Relaxed crystal structures

Ca2LaN2 (R-3m), relaxed in PBEsol:
{"group": "R-3m", "cell": {"a": 3.641, "c": 28.247}, "sites": [["Ca", "6c", 0, 0, 0.2355], ["La", "3a", 0, 0, 0], ["N", "6c", 0, 0, 0.3876]]}
